Relaxed point defects in SiC (P63mc)

Each is one defect in a periodic cell, named by the atoms that it adds and removes. Nearby atoms may have rearranged, and its site needn't be the most stable one. Unless it was free, the lattice is the bulk crystal's, which may come from another functional.

One interstitial Mn atom (C32MnSi32, charge +3, atomic moments summing to 1.8 μB), relaxed in r2SCAN:
65
Lattice="7.6885 2.6634 -5.0481 -1.5377 7.9901 -5.0481 7.6885 2.6634 5.0481" pbc="T T T"
Mn 6.196 10.627 -9.265
C 4.625 9.784 -8.187
C 7.666 9.779 -8.189
Si 6.135 8.805 -7.486
Si 3.057 8.863 -7.543
C 7.686 6.316 -5.688
C 3.078 8.875 -5.655
C 9.214 8.885 -5.664
C 10.675 11.493 -5.688
C 4.64 6.207 -5.647
C 6.137 8.894 -5.63
Si 7.696 4.633 -5.117
Si 12.137 12.326 -5.118
Si 4.606 4.443 -4.993
Si 3.119 7.097 -5.029
Si 6.134 7.129 -5.008
Si 9.243 7.127 -5.027
Si 10.752 9.739 -5.028
Si 4.601 9.779 -5.011
Si 7.686 9.768 -5.018
C 1.534 4.447 -3.141
C 4.595 4.45 -3.115
C 7.679 4.42 -3.138
C 10.772 4.449 -3.13
C 3.067 7.102 -3.141
C 6.147 7.104 -3.111
C 9.231 7.09 -3.139
C 12.308 7.099 -3.102
C 4.608 9.762 -3.113
C 7.696 9.761 -3.118
C 10.777 9.768 -3.139
C 13.835 9.754 -3.13
Si 0.004 3.568 -2.53
Si 3.065 3.558 -2.488
Si 1.557 6.204 -2.505
Si 4.603 6.221 -2.488
Si 7.692 6.238 -2.495
Si 10.774 6.22 -2.49
Si 3.062 8.866 -2.53
Si 6.153 8.889 -2.518
Si 9.252 8.864 -2.54
Si 12.302 8.867 -2.49
Si 6.085 3.589 -2.44
Si 9.282 3.602 -2.438
C 9.32 8.824 -0.651
C 1.524 0.884 -0.576
C 3.07 3.555 -0.598
C 6.139 3.559 -0.577
C 9.206 3.555 -0.581
C 4.608 6.218 -0.599
C 7.692 6.215 -0.606
C 10.784 6.196 -0.598
C 13.871 6.196 -0.562
C 6.148 8.893 -0.576
Si 7.858 9.669 -0.106
Si 3.09 1.794 0.04
Si 4.605 4.444 0.043
Si 7.672 4.443 0.037
Si 10.732 4.441 0.04
Si 6.143 7.081 0.041
Si 9.253 7.068 0.02
C 7.689 4.446 1.935
C 10.761 4.442 1.938
Si 6.161 3.545 2.541
Si 9.218 3.544 2.531

One interstitial Mn atom (C32MnSi32, charge +1), loosely relaxed in r2SCAN:
65
Lattice="7.6885 2.6634 -5.0481 -1.5377 7.9901 -5.0481 7.6885 2.6634 5.0481" pbc="T T T"
C 4.574 9.765 -8.158
C 7.696 9.759 -8.157
Si 3.052 8.879 -7.535
Si 6.133 8.855 -7.521
C 7.676 6.299 -5.679
C 10.681 11.507 -5.679
C 4.616 6.222 -5.642
C 3.063 8.881 -5.641
C 6.13 8.898 -5.637
C 9.211 8.885 -5.645
Si 7.669 4.613 -5.063
Si 12.139 12.355 -5.065
Si 4.591 4.45 -4.998
Si 3.094 7.106 -5.019
Si 6.127 7.136 -5.01
Si 9.227 7.125 -5.019
Si 4.594 9.779 -5.014
Si 7.672 9.772 -5.015
Si 10.742 9.751 -5.018
Mn 7.678 2.668 -4.298
C 1.525 4.448 -3.129
C 4.586 4.453 -3.113
C 7.668 4.471 -3.11
C 10.751 4.452 -3.122
C 3.06 7.105 -3.128
C 6.135 7.114 -3.111
C 9.212 7.103 -3.128
C 12.286 7.108 -3.107
C 4.594 9.773 -3.112
C 7.676 9.77 -3.115
C 10.754 9.773 -3.127
C 13.819 9.768 -3.122
Si -0.014 3.573 -2.519
Si 3.056 3.558 -2.487
Si 6.102 3.577 -2.469
Si 9.236 3.574 -2.473
Si 1.532 6.216 -2.493
Si 4.597 6.225 -2.487
Si 7.674 6.231 -2.486
Si 10.753 6.221 -2.489
Si 3.048 8.875 -2.519
Si 6.136 8.892 -2.49
Si 9.227 8.875 -2.522
Si 12.289 8.881 -2.489
C 1.527 0.895 -0.578
C 3.06 3.559 -0.595
C 6.13 3.56 -0.586
C 9.196 3.556 -0.588
C 4.596 6.22 -0.594
C 7.678 6.22 -0.591
C 10.757 6.205 -0.594
C 13.821 6.221 -0.574
C 9.285 8.842 -0.634
C 6.138 8.882 -0.578
Si 3.067 1.789 0.042
Si 4.597 4.445 0.039
Si 7.664 4.445 0.035
Si 10.72 4.44 0.038
Si 6.133 7.099 0.042
Si 9.23 7.082 0.029
Si 7.823 9.687 -0.018
C 7.67 4.449 1.936
C 10.744 4.444 1.938
Si 6.137 3.557 2.559
Si 9.204 3.554 2.558

One interstitial Mn atom (C32MnSi32, charge -1, atomic moments summing to 1.8 μB), loosely relaxed in r2SCAN:
65
Lattice="7.6885 2.6634 -5.0481 -1.5377 7.9901 -5.0481 7.6885 2.6634 5.0481" pbc="T T T"
Mn 6.159 10.649 -8.752
C 4.472 9.701 -8.19
C 7.835 9.682 -8.189
Si 3.046 8.859 -7.543
Si 6.155 8.857 -7.516
C 4.622 6.218 -5.658
C 7.693 6.255 -5.696
C 9.246 8.867 -5.651
C 10.731 11.518 -5.696
C 3.062 8.867 -5.646
C 6.149 8.878 -5.643
Si 7.681 4.518 -5.061
Si 12.23 12.397 -5.061
Si 4.612 4.44 -5.023
Si 3.086 7.096 -5.029
Si 6.155 7.107 -5.021
Si 9.235 7.103 -5.031
Si 4.604 9.766 -5.038
Si 7.697 9.761 -5.038
Si 10.768 9.758 -5.031
C 1.564 4.42 -3.139
C 4.606 4.443 -3.132
C 10.765 4.448 -3.133
C 7.673 4.594 -3.142
C 3.106 7.09 -3.139
C 6.153 7.125 -3.135
C 9.229 7.116 -3.14
C 12.286 7.112 -3.136
C 4.603 9.775 -3.138
C 7.686 9.767 -3.137
C 10.754 9.757 -3.14
C 13.833 9.761 -3.133
Si 3.087 3.533 -2.508
Si 0.006 3.568 -2.529
Si 6.128 3.565 -2.47
Si 9.246 3.559 -2.468
Si 1.581 6.19 -2.498
Si 4.635 6.215 -2.508
Si 10.756 6.217 -2.508
Si 7.69 6.25 -2.495
Si 3.064 8.865 -2.529
Si 6.143 8.891 -2.513
Si 9.234 8.874 -2.529
Si 12.296 8.884 -2.508
C 1.545 0.895 -0.615
C 3.081 3.544 -0.61
C 6.142 3.557 -0.596
C 9.226 3.553 -0.596
C 4.623 6.214 -0.609
C 7.692 6.233 -0.598
C 10.766 6.206 -0.61
C 13.819 6.226 -0.621
C 6.148 8.868 -0.616
C 9.264 8.856 -0.646
Si 3.069 1.772 0.026
Si 4.606 4.443 0.025
Si 7.684 4.447 0.01
Si 10.762 4.434 0.027
Si 6.152 7.11 0.026
Si 9.238 7.097 0.019
Si 7.76 9.725 -0.01
C 7.675 4.444 1.91
C 10.745 4.426 1.914
Si 6.136 3.56 2.532
Si 9.212 3.552 2.535

One interstitial Mn atom (C32MnSi32, charge -3), loosely relaxed in r2SCAN:
65
Lattice="7.6885 2.6634 -5.0481 -1.5377 7.9901 -5.0481 7.6885 2.6634 5.0481" pbc="T T T"
Mn 6.165 10.648 -8.462
C 4.481 9.708 -8.147
C 7.829 9.683 -8.145
Si 6.162 8.788 -7.48
Si 3.067 8.869 -7.527
C 7.694 6.196 -5.659
C 10.782 11.548 -5.659
C 4.609 6.221 -5.648
C 3.063 8.866 -5.63
C 6.158 8.852 -5.611
C 9.257 8.862 -5.631
Si 4.615 4.44 -5.027
Si 7.687 4.38 -5.002
Si -0.047 7.132 -4.998
Si 3.064 7.099 -5.006
Si 6.165 7.076 -5.002
Si 9.224 7.089 -5.011
Si 4.608 9.759 -5.026
Si 7.707 9.757 -5.028
Si 10.775 9.777 -5.011
Si 12.351 12.462 -5.001
C 1.562 4.419 -3.113
C 4.584 4.458 -3.135
C 10.8 4.465 -3.128
C 7.675 4.585 -3.098
C 3.107 7.094 -3.113
C 6.162 7.112 -3.132
C 9.223 7.125 -3.118
C 12.27 7.123 -3.131
C 13.836 9.724 -3.128
C 4.612 9.777 -3.135
C 7.689 9.767 -3.135
C 10.746 9.76 -3.118
Si 3.093 3.527 -2.501
Si 0.009 3.552 -2.497
Si 1.566 6.2 -2.478
Si 4.645 6.215 -2.5
Si 7.692 6.229 -2.48
Si 10.746 6.222 -2.498
Si 3.081 8.872 -2.497
Si 6.148 8.88 -2.524
Si 9.22 8.884 -2.492
Si 12.289 8.892 -2.496
Si 6.078 3.595 -2.434
Si 9.309 3.593 -2.432
C 1.57 0.908 -0.661
C 13.8 6.239 -0.662
C 6.151 8.844 -0.66
C 3.082 3.545 -0.601
C 6.133 3.564 -0.564
C 9.254 3.561 -0.563
C 4.623 6.214 -0.6
C 7.693 6.235 -0.582
C 10.758 6.218 -0.601
C 9.216 8.885 -0.602
Si 3.07 1.768 0.028
Si 4.599 4.448 0.046
Si 10.794 4.443 0.046
Si 7.694 4.45 0.022
Si 6.155 7.115 0.028
Si 9.225 7.116 0.042
C 7.68 4.437 1.913
C 10.763 4.427 1.916
Si 6.127 3.567 2.523
Si 9.225 3.554 2.523

One interstitial Mn atom (C32MnSi32, charge +5, atomic moments summing to 3.3 μB), loosely relaxed in r2SCAN:
65
Lattice="7.6885 2.6634 -5.0481 -1.5377 7.9901 -5.0481 7.6885 2.6634 5.0481" pbc="T T T"
Mn 6.169 10.651 -9.169
C 4.65 9.795 -8.213
C 7.675 9.791 -8.213
Si 6.162 8.789 -7.479
Si 3.057 8.861 -7.546
C 4.656 6.217 -5.658
C 7.699 6.326 -5.703
C 3.092 8.886 -5.668
C 9.228 8.894 -5.676
C 10.683 11.501 -5.704
C 6.153 8.902 -5.637
Si 7.696 4.638 -5.161
Si 12.142 12.353 -5.17
Si 4.607 4.463 -5.002
Si 3.133 7.112 -5.037
Si 6.146 7.141 -5.012
Si 9.252 7.139 -5.038
Si 4.611 9.79 -5.015
Si 7.699 9.782 -5.023
Si 10.762 9.757 -5.037
C 7.696 4.415 -3.166
C 1.543 4.456 -3.158
C 3.081 7.112 -3.157
C 9.246 7.093 -3.156
C 10.795 9.778 -3.156
C 4.599 4.462 -3.129
C 10.79 4.459 -3.142
C 6.158 7.11 -3.12
C 12.32 7.108 -3.113
C 4.623 9.77 -3.124
C 7.713 9.768 -3.131
C 13.847 9.758 -3.142
Si 0.021 3.571 -2.54
Si 3.072 3.563 -2.493
Si 1.585 6.201 -2.509
Si 4.613 6.229 -2.493
Si 10.792 6.221 -2.495
Si 7.707 6.258 -2.498
Si 3.079 8.868 -2.542
Si 6.171 8.894 -2.529
Si 9.269 8.865 -2.548
Si 12.321 8.87 -2.495
Si 6.07 3.613 -2.426
Si 9.321 3.61 -2.431
C 9.343 8.83 -0.665
C 1.531 0.883 -0.582
C 3.082 3.56 -0.61
C 6.152 3.567 -0.583
C 9.219 3.564 -0.589
C 4.623 6.23 -0.61
C 7.702 6.223 -0.62
C 10.795 6.203 -0.61
C 13.876 6.21 -0.576
C 6.167 8.917 -0.581
Si 7.878 9.681 -0.129
Si 3.101 1.805 0.036
Si 4.608 4.464 0.04
Si 7.684 4.462 0.033
Si 10.743 4.457 0.036
Si 6.154 7.1 0.036
Si 9.264 7.082 0.011
C 7.702 4.454 1.924
C 10.772 4.454 1.928
Si 6.175 3.549 2.522
Si 9.232 3.545 2.519

One interstitial Mn atom (C32MnSi32, charge -2, atomic moments summing to 1 μB), loosely relaxed in r2SCAN:
65
Lattice="7.6885 2.6634 -5.0481 -1.5377 7.9901 -5.0481 7.6885 2.6634 5.0481" pbc="T T T"
Mn 6.234 10.612 -8.601
C 4.482 9.72 -8.189
C 7.859 9.663 -8.181
Si 6.153 8.815 -7.487
Si 3.065 8.864 -7.547
C 4.612 6.225 -5.663
C 7.69 6.22 -5.687
C 10.76 11.538 -5.686
C 3.057 8.871 -5.649
C 6.154 8.861 -5.624
C 9.253 8.862 -5.649
Si 4.6 4.447 -5.042
Si 7.634 4.437 -5.046
Si 3.078 7.102 -5.028
Si 6.16 7.089 -5.014
Si 9.226 7.092 -5.033
Si 4.604 9.764 -5.044
Si 7.702 9.759 -5.038
Si 10.773 9.771 -5.034
Si 12.279 12.476 -5.047
C 12.264 7.125 -3.161
C 4.601 9.784 -3.151
C 1.566 4.411 -3.137
C 4.604 4.444 -3.145
C 10.78 4.459 -3.137
C 7.659 4.581 -3.141
C 3.114 7.093 -3.137
C 6.161 7.122 -3.133
C 9.224 7.118 -3.142
C 13.83 9.743 -3.137
C 7.685 9.768 -3.139
C 10.75 9.761 -3.143
Si 3.09 3.525 -2.514
Si 0.004 3.558 -2.523
Si 6.127 3.567 -2.486
Si 1.588 6.186 -2.497
Si 4.643 6.216 -2.515
Si 7.695 6.233 -2.499
Si 10.748 6.219 -2.514
Si 3.072 8.872 -2.522
Si 6.139 8.895 -2.52
Si 9.229 8.877 -2.529
Si 12.291 8.89 -2.514
Si 9.283 3.584 -2.436
C 13.772 6.253 -0.692
C 1.536 0.893 -0.627
C 3.077 3.54 -0.618
C 6.137 3.56 -0.606
C 9.243 3.558 -0.573
C 4.623 6.218 -0.618
C 7.686 6.236 -0.6
C 10.754 6.211 -0.615
C 6.145 8.875 -0.631
C 9.253 8.863 -0.643
Si 3.058 1.768 0.022
Si 4.597 4.448 0.013
Si 7.686 4.449 0.005
Si 10.779 4.439 0.036
Si 6.148 7.121 0.021
Si 9.228 7.101 0.021
Si 7.731 9.738 0
C 7.667 4.441 1.898
C 10.753 4.42 1.916
Si 6.11 3.575 2.498
Si 9.205 3.553 2.529

One interstitial Mn atom (C32MnSi32, atomic moments summing to 2.7 μB), loosely relaxed in r2SCAN:
65
Lattice="7.6885 2.6634 -5.0481 -1.5377 7.9901 -5.0481 7.6885 2.6634 5.0481" pbc="T T T"
C 4.511 9.734 -8.125
C 7.76 9.722 -8.118
Si 6.138 8.83 -7.512
Si 3.035 8.869 -7.527
C 4.605 6.226 -5.652
C 7.677 6.269 -5.677
C 10.708 11.521 -5.678
C 3.054 8.876 -5.635
C 6.134 8.886 -5.635
C 9.226 8.876 -5.636
Si 7.669 4.543 -5.074
Si 12.199 12.391 -5.074
Si 4.59 4.45 -5.023
Si 3.077 7.106 -5.017
Si 6.132 7.117 -5.014
Si 9.223 7.113 -5.019
Si 4.592 9.774 -5.025
Si 7.68 9.768 -5.026
Si 10.751 9.76 -5.019
Mn 7.686 2.662 -3.935
C 1.535 4.436 -3.127
C 4.582 4.455 -3.131
C 7.662 4.54 -3.077
C 10.758 4.457 -3.134
C 3.074 7.102 -3.127
C 6.138 7.118 -3.127
C 9.213 7.114 -3.129
C 12.273 7.116 -3.129
C 4.591 9.778 -3.127
C 7.675 9.771 -3.127
C 10.745 9.768 -3.129
C 13.819 9.758 -3.133
Si 3.062 3.548 -2.499
Si -0.011 3.567 -2.519
Si 6.086 3.587 -2.465
Si 9.259 3.583 -2.464
Si 1.555 6.202 -2.479
Si 4.607 6.225 -2.499
Si 10.747 6.225 -2.499
Si 7.674 6.251 -2.479
Si 3.054 8.876 -2.519
Si 6.131 8.889 -2.512
Si 9.221 8.878 -2.519
Si 12.282 8.884 -2.499
C 1.539 0.905 -0.617
C 3.064 3.556 -0.604
C 6.128 3.562 -0.587
C 9.208 3.559 -0.587
C 4.602 6.219 -0.604
C 7.677 6.231 -0.587
C 10.748 6.213 -0.604
C 13.801 6.234 -0.615
C 6.134 8.865 -0.617
C 9.258 8.857 -0.628
Si 3.061 1.785 0.024
Si 4.591 4.449 0.03
Si 7.669 4.45 0.023
Si 10.739 4.444 0.034
Si 6.134 7.107 0.025
Si 9.221 7.096 0.031
Si 7.762 9.722 -0.035
C 7.664 4.448 1.922
C 10.742 4.439 1.921
Si 6.122 3.565 2.537
Si 9.205 3.559 2.536

One interstitial Mn atom (C32MnSi32, charge +2, atomic moments summing to 0.9 μB), loosely relaxed in r2SCAN:
65
Lattice="7.6885 2.6634 -5.0481 -1.5377 7.9901 -5.0481 7.6885 2.6634 5.0481" pbc="T T T"
Mn 6.157 10.65 -9.316
C 4.615 9.774 -8.171
C 7.683 9.77 -8.169
Si 6.148 8.828 -7.504
Si 3.064 8.869 -7.544
C 7.689 6.301 -5.685
C 3.08 8.878 -5.652
C 9.219 8.883 -5.658
C 10.69 11.498 -5.685
C 4.635 6.212 -5.648
C 6.144 8.89 -5.631
Si 7.686 4.613 -5.105
Si 12.15 12.345 -5.106
Si 4.603 4.445 -5.002
Si 3.115 7.101 -5.028
Si 6.138 7.128 -5.01
Si 9.242 7.123 -5.027
Si 10.755 9.742 -5.027
Si 4.608 9.774 -5.016
Si 7.688 9.767 -5.016
C 1.536 4.445 -3.139
C 4.599 4.448 -3.119
C 7.682 4.434 -3.123
C 10.766 4.446 -3.129
C 3.07 7.102 -3.139
C 6.147 7.103 -3.113
C 9.23 7.093 -3.137
C 12.305 7.101 -3.108
C 4.61 9.764 -3.115
C 7.693 9.763 -3.115
C 10.774 9.768 -3.137
C 13.835 9.761 -3.129
Si 0.002 3.567 -2.528
Si 3.067 3.557 -2.49
Si 6.098 3.582 -2.452
Si 9.269 3.579 -2.456
Si 1.55 6.208 -2.503
Si 4.604 6.219 -2.491
Si 7.69 6.23 -2.496
Si 10.772 6.215 -2.494
Si 3.063 8.869 -2.528
Si 6.153 8.884 -2.507
Si 9.247 8.866 -2.533
Si 12.305 8.871 -2.494
C 1.536 0.883 -0.58
C 3.073 3.554 -0.6
C 6.142 3.557 -0.58
C 9.213 3.552 -0.583
C 4.609 6.216 -0.6
C 7.692 6.211 -0.604
C 10.777 6.198 -0.6
C 13.847 6.21 -0.577
C 9.31 8.83 -0.641
C 6.154 8.882 -0.58
Si 7.845 9.676 -0.066
Si 3.088 1.788 0.037
Si 4.608 4.443 0.04
Si 7.679 4.44 0.032
Si 10.736 4.437 0.038
Si 6.147 7.085 0.037
Si 9.247 7.069 0.02
C 7.689 4.443 1.933
C 10.762 4.442 1.936
Si 6.156 3.548 2.543
Si 9.222 3.547 2.542

One interstitial Mn atom (C32MnSi32, charge +4, atomic moments summing to 2.7 μB), loosely relaxed in r2SCAN:
65
Lattice="7.6885 2.6634 -5.0481 -1.5377 7.9901 -5.0481 7.6885 2.6634 5.0481" pbc="T T T"
C 4.637 9.784 -8.202
C 7.659 9.783 -8.204
Si 6.148 8.779 -7.469
Si 3.039 8.852 -7.535
C 7.688 6.316 -5.692
C 3.079 8.875 -5.656
C 9.214 8.886 -5.665
C 10.676 11.491 -5.692
C 4.641 6.207 -5.648
C 6.141 8.89 -5.627
Si 7.689 4.626 -5.163
Si 12.141 12.336 -5.164
Si 4.599 4.447 -4.996
Si 3.121 7.095 -5.03
Si 6.134 7.123 -5.008
Si 9.243 7.126 -5.03
Si 10.753 9.74 -5.03
Si 4.603 9.773 -5.009
Si 7.688 9.767 -5.015
Mn 7.683 2.666 -4.097
C 7.685 4.409 -3.154
C 1.53 4.448 -3.144
C 4.587 4.455 -3.119
C 10.776 4.452 -3.134
C 3.064 7.105 -3.144
C 6.144 7.101 -3.111
C 9.234 7.086 -3.143
C 12.309 7.098 -3.101
C 13.834 9.75 -3.134
C 4.61 9.76 -3.113
C 7.7 9.76 -3.12
C 10.782 9.767 -3.143
Si 0.006 3.566 -2.533
Si 3.058 3.559 -2.485
Si 1.571 6.196 -2.498
Si 4.598 6.226 -2.485
Si 10.777 6.22 -2.489
Si 7.693 6.259 -2.488
Si 3.065 8.865 -2.533
Si 6.158 8.89 -2.524
Si 9.251 8.864 -2.538
Si 12.304 8.864 -2.489
Si 6.054 3.608 -2.414
Si 9.311 3.604 -2.421
C 9.323 8.823 -0.652
C 1.519 0.873 -0.572
C 3.069 3.553 -0.599
C 6.141 3.557 -0.573
C 9.211 3.555 -0.578
C 4.609 6.22 -0.599
C 7.693 6.213 -0.608
C 10.785 6.195 -0.6
C 13.866 6.199 -0.565
C 6.154 8.902 -0.572
Si 7.857 9.669 -0.113
Si 3.091 1.794 0.039
Si 4.6 4.447 0.044
Si 7.677 4.444 0.039
Si 10.738 4.444 0.04
Si 6.144 7.081 0.04
Si 9.255 7.067 0.018
C 7.693 4.445 1.934
C 10.763 4.446 1.938
Si 6.162 3.545 2.526
Si 9.219 3.54 2.525
